Relaxed structures from a DFT study of interstitial Si in CoSi2 (Fm-3m)

They can include metastable forms and reference structures, such as a clean host or a free molecule. Learned potentials proposed many of the starting structures, and made any amorphous part.

A periodic cell (Co32Si65), relaxed in r2SCAN:
97
Lattice="0 10.6311 0 0 0 10.6311 10.6311 0 0" pbc="T T T"
Co 5.315 5.251 -0.001
Si 1.306 1.331 1.324
Si 9.324 1.331 1.324
Si 1.329 3.993 1.329
Si 9.3 3.993 1.329
Si 1.323 6.643 1.324
Si 3.982 6.619 1.332
Si 6.648 6.619 1.332
Si 9.306 6.643 1.324
Si 1.308 9.291 1.323
Si 9.322 9.291 1.323
Si 3.933 4.062 1.38
Si 6.696 4.062 1.381
Si 3.905 9.23 1.408
Si 6.725 9.23 1.409
Si 3.797 1.405 1.516
Si 6.832 1.404 1.516
Co -0.001 2.658 2.641
Co 5.315 2.675 2.592
Co 5.315 7.968 2.641
Co 2.631 5.335 2.682
Co 7.998 5.335 2.683
Co -0.001 7.97 2.652
Co 2.641 10.608 2.672
Co 7.989 10.608 2.673
Si 1.32 1.332 3.994
Si 3.989 1.331 4.008
Si 6.64 1.331 4.008
Si 9.309 1.332 3.993
Si 1.324 3.977 3.99
Si 3.985 3.993 3.984
Si 6.645 3.993 3.984
Si 9.306 3.977 3.99
Si 3.989 6.643 3.99
Si 6.64 6.643 3.99
Si 1.316 6.653 3.998
Si 9.314 6.653 3.998
Si 1.317 9.29 3.997
Si 3.99 9.291 4.006
Si 6.639 9.291 4.006
Si 9.313 9.29 3.997
Co -0.001 0.002 5.315
Co 5.315 0.008 5.314
Co 2.673 2.658 5.315
Co 7.957 2.658 5.314
Co -0.001 5.306 5.314
Co 5.315 5.303 5.314
Co 2.661 7.97 5.315
Co 7.968 7.97 5.314
Si 1.32 1.332 6.636
Si 3.989 1.331 6.621
Si 6.64 1.331 6.621
Si 9.309 1.332 6.635
Si 1.324 3.977 6.639
Si 3.985 3.993 6.645
Si 6.645 3.993 6.644
Si 9.306 3.977 6.639
Si 3.989 6.643 6.638
Si 6.64 6.643 6.638
Si 1.316 6.653 6.631
Si 9.314 6.653 6.631
Si 1.317 9.29 6.632
Si 3.99 9.291 6.623
Si 6.639 9.291 6.623
Si 9.312 9.29 6.632
Co 2.631 5.335 7.946
Co 7.998 5.335 7.946
Co 5.315 2.675 8.036
Co 10.63 2.658 7.988
Co -0.001 7.97 7.976
Co 5.315 7.967 7.988
Co 2.641 10.608 7.956
Co 7.988 10.608 7.956
Si 3.797 1.405 9.112
Si 6.832 1.405 9.112
Si 3.933 4.062 9.248
Si 6.696 4.062 9.248
Si 3.905 9.23 9.22
Si 6.725 9.23 9.22
Si 1.306 1.331 9.305
Si 9.323 1.331 9.305
Si 1.329 3.993 9.3
Si 9.3 3.993 9.3
Si 1.323 6.643 9.305
Si 3.982 6.619 9.297
Si 6.648 6.619 9.297
Si 9.306 6.643 9.305
Si 1.308 9.291 9.306
Si 9.322 9.291 9.306
Co -0.001 0.008 10.63
Co 5.315 2.195 10.63
Co 2.721 2.675 10.63
Co 7.907 2.675 10.63
Co 10.63 5.303 10.63
Co 2.672 7.967 10.63
Co 7.957 7.967 10.63
Si 5.315 10.593 10.63

A periodic cell (Co32Si65), relaxed in r2SCAN:
97
Lattice="0 10.6311 0 0 0 10.6311 10.6311 0 0" pbc="T T T"
Co 2.657 2.656 0.019
Co 2.657 7.972 0.005
Co 7.973 7.972 0.018
Co 7.973 2.656 0.113
Si 6.544 1.228 1.228
Si 9.401 1.228 1.228
Si 6.545 4.085 1.228
Si 9.401 4.085 1.228
Si 1.324 1.331 1.331
Si 3.99 1.331 1.332
Si 1.324 3.982 1.332
Si 3.99 3.982 1.332
Si 6.647 6.639 1.331
Si 9.298 6.639 1.331
Si 1.335 6.65 1.335
Si 3.979 6.65 1.335
Si 1.335 9.294 1.335
Si 3.979 9.294 1.335
Si 6.647 9.305 1.331
Si 9.298 9.305 1.331
Co 2.657 0.018 2.657
Co 7.973 0.114 2.657
Co 5.431 2.657 2.657
Si 7.973 2.656 2.657
Co 10.515 2.656 2.657
Co 7.973 5.199 2.657
Co 2.657 5.295 2.657
Co 5.334 7.972 2.657
Co 10.611 7.972 2.657
Si 1.324 1.331 3.983
Si 3.99 1.331 3.983
Si 1.324 3.982 3.983
Si 3.99 3.982 3.983
Si 6.647 6.639 3.982
Si 9.298 6.639 3.983
Si 1.335 6.65 3.979
Si 3.979 6.65 3.979
Si 1.335 9.294 3.979
Si 3.979 9.294 3.979
Si 6.647 9.305 3.982
Si 9.298 9.305 3.982
Si 6.545 1.228 4.086
Si 9.401 1.228 4.086
Si 6.545 4.085 4.086
Si 9.401 4.085 4.086
Co 7.973 2.656 5.201
Co 2.657 2.656 5.296
Co 2.657 7.972 5.309
Co 7.973 7.972 5.295
Co 0.035 5.35 5.351
Co 5.279 5.35 5.351
Co 0.035 10.594 5.351
Co 5.279 10.594 5.351
Si 6.647 1.331 6.64
Si 9.299 1.331 6.64
Si 6.647 3.982 6.641
Si 9.299 3.982 6.641
Si 1.335 1.334 6.651
Si 3.979 1.335 6.651
Si 1.335 3.978 6.651
Si 3.979 3.978 6.651
Si 1.344 6.659 6.66
Si 3.97 6.659 6.66
Si 6.651 6.65 6.651
Si 9.295 6.65 6.651
Si 1.344 9.285 6.66
Si 3.97 9.285 6.66
Si 6.651 9.294 6.65
Si 9.295 9.294 6.651
Co 2.657 0.004 7.973
Co 7.973 0.017 7.973
Co 5.333 2.656 7.973
Co 10.612 2.656 7.973
Co 2.657 5.308 7.973
Co 7.973 5.296 7.973
Co 5.321 7.972 7.973
Co 10.625 7.972 7.973
Si 1.335 1.334 9.295
Si 3.979 1.335 9.295
Si 6.647 1.331 9.305
Si 9.298 1.331 9.305
Si 1.336 3.978 9.295
Si 3.979 3.978 9.295
Si 6.647 3.982 9.305
Si 9.299 3.982 9.305
Si 1.344 6.659 9.286
Si 3.97 6.659 9.286
Si 6.651 6.65 9.294
Si 9.295 6.65 9.294
Si 1.344 9.285 9.286
Si 3.97 9.285 9.286
Si 6.651 9.294 9.294
Si 9.295 9.294 9.294
Co 0.035 5.35 10.595
Co 5.279 5.35 10.594
Co 0.035 10.594 10.594
Co 5.279 10.594 10.594
